Relaxed structures: NaAg3HfS4

Shear strain was applied to NaAg3HfS4 between [001] and [110]. The strain is the decrease of the right angle between them, in hundredths of a radian. Indices refer to the conventional cell of the ordered crystal (P-43m). Only the atoms relaxed in the strained cells.

NaAg3HfS4 (P-43m), relaxed in optB88-vdW (CP2K):
{"group": "P-43m", "cell": {"a": 6.153}, "sites": [["Ag", "3c", 0, 0.5, 0.5], ["Hf", "1b", 0.5, 0.5, 0.5], ["Na", "1a", 0, 0, 0], ["S", "4e", 0.2716, 0.2716, 0.2716]]}

NaAg3HfS4 (P-43m), +1.12% shear strain between [001] and [110], relaxed in r2SCAN (our DFT code):
{"group": "Cm", "cell": {"a": 8.637, "b": 8.637, "c": 6.107, "beta": 90.64}, "sites": [["Ag", "2a", 0.4989, 0, 0], ["Ag", "4b", 0.2498, 0.2491, 0.5], ["Hf", "2a", 0.0009, 0.5, 0.5], ["Na", "2a", 0.4974, 0.5, 0.9999], ["S", "2a", 0.2282, 0.5, 0.2734], ["S", "2a", 0.2716, 0, 0.27], ["S", "4b", 0.0017, 0.2717, 0.7283]]}

NaAg3HfS4 (P-43m), +1.12% shear strain between [001] and [110], relaxed in PBEsol (our DFT code):
{"group": "Cm", "cell": {"a": 8.515, "b": 8.515, "c": 6.021, "beta": 90.64}, "sites": [["Ag", "2a", 0.4992, 0, 0], ["Ag", "4b", 0.2499, 0.2492, 0.5], ["Hf", "2a", 0.0008, 0.5, 0.5], ["Na", "2a", 0.497, 0.5, 0.9999], ["S", "2a", 0.2303, 0.5, 0.2714], ["S", "2a", 0.2695, 0, 0.2678], ["S", "4b", 0.0017, 0.2696, 0.7304]]}

NaAg3HfS4 (P-43m), +1.12% shear strain between [001] and [110], relaxed in optB88-vdW (CP2K):
{"group": "Cm", "cell": {"a": 8.701, "b": 8.701, "c": 6.152, "beta": 90.64}, "sites": [["Ag", "2a", 0.4988, 0, 0], ["Ag", "4b", 0.2498, 0.2491, 0.5], ["Hf", "2a", 0.0009, 0.5, 0.5], ["Na", "2a", 0.4975, 0.5, 0.9999], ["S", "2a", 0.2283, 0.5, 0.2733], ["S", "2a", 0.2715, 0, 0.2699], ["S", "4b", 0.0017, 0.2716, 0.7285]]}

NaAg3HfS4 (P-43m), +2.25% shear strain between [001] and [110], relaxed in r2SCAN (our DFT code):
{"group": "Cm", "cell": {"a": 8.637, "b": 8.637, "c": 6.108, "beta": 91.29}, "sites": [["Ag", "2a", 0.0022, 0.5, 0], ["Ag", "4b", 0.2503, 0.2518, 0.5], ["Hf", "2a", 0.4982, 0, 0.5], ["Na", "2a", 0.0053, 0, 0.0002], ["S", "2a", 0.2285, 0.5, 0.7318], ["S", "2a", 0.2718, 0, 0.7248], ["S", "4b", 0.4966, 0.2283, 0.2716]]}

NaAg3HfS4 (P-43m), +2.25% shear strain between [001] and [110], relaxed in PBEsol (our DFT code):
{"group": "Cm", "cell": {"a": 8.516, "b": 8.515, "c": 6.021, "beta": 91.29}, "sites": [["Ag", "2a", 0.0017, 0.5, 0], ["Ag", "4b", 0.2501, 0.2517, 0.5], ["Hf", "2a", 0.4983, 0, 0.5], ["Na", "2a", 0.0061, 0, 0.0003], ["S", "2a", 0.2306, 0.5, 0.734], ["S", "2a", 0.2697, 0, 0.7267], ["S", "4b", 0.4966, 0.2304, 0.2695]]}

NaAg3HfS4 (P-43m), +3.38% shear strain between [001] and [110], relaxed in r2SCAN (our DFT code):
{"group": "Cm", "cell": {"a": 8.638, "b": 8.637, "c": 6.108, "beta": 91.94}, "sites": [["Ag", "2a", 0.0033, 0.5, 0.0001], ["Ag", "4b", 0.2505, 0.2528, 0.5], ["Hf", "2a", 0.4974, 0, 0.4999], ["Na", "2a", 0.0079, 0, 0.0005], ["S", "2a", 0.2287, 0.5, 0.7335], ["S", "2a", 0.2719, 0, 0.723], ["S", "4b", 0.495, 0.2283, 0.2715]]}

NaAg3HfS4 (P-43m), +3.38% shear strain between [001] and [110], relaxed in PBEsol (our DFT code):
{"group": "Cm", "cell": {"a": 8.516, "b": 8.515, "c": 6.022, "beta": 91.94}, "sites": [["Ag", "2a", 0.0026, 0.5, 0.0001], ["Ag", "4b", 0.2502, 0.2525, 0.5], ["Hf", "2a", 0.4975, 0, 0.4999], ["Na", "2a", 0.0092, 0, 0.0006], ["S", "2a", 0.2308, 0.5, 0.7358], ["S", "2a", 0.2698, 0, 0.7249], ["S", "4b", 0.4949, 0.2304, 0.2694]]}

NaAg3HfS4 (P-43m), +3.38% shear strain between [001] and [110], relaxed in optB88-vdW (CP2K):
{"group": "Cm", "cell": {"a": 8.702, "b": 8.701, "c": 6.153, "beta": 91.94}, "sites": [["Ag", "2a", 0.0039, 0.5, 0.0002], ["Ag", "4b", 0.2512, 0.2527, 0.5001], ["Hf", "2a", 0.4976, 0, 0.4999], ["Na", "2a", 0.0037, 0, 0], ["S", "2a", 0.229, 0.5, 0.7334], ["S", "2a", 0.2721, 0, 0.7235], ["S", "4b", 0.4956, 0.2284, 0.2714]]}
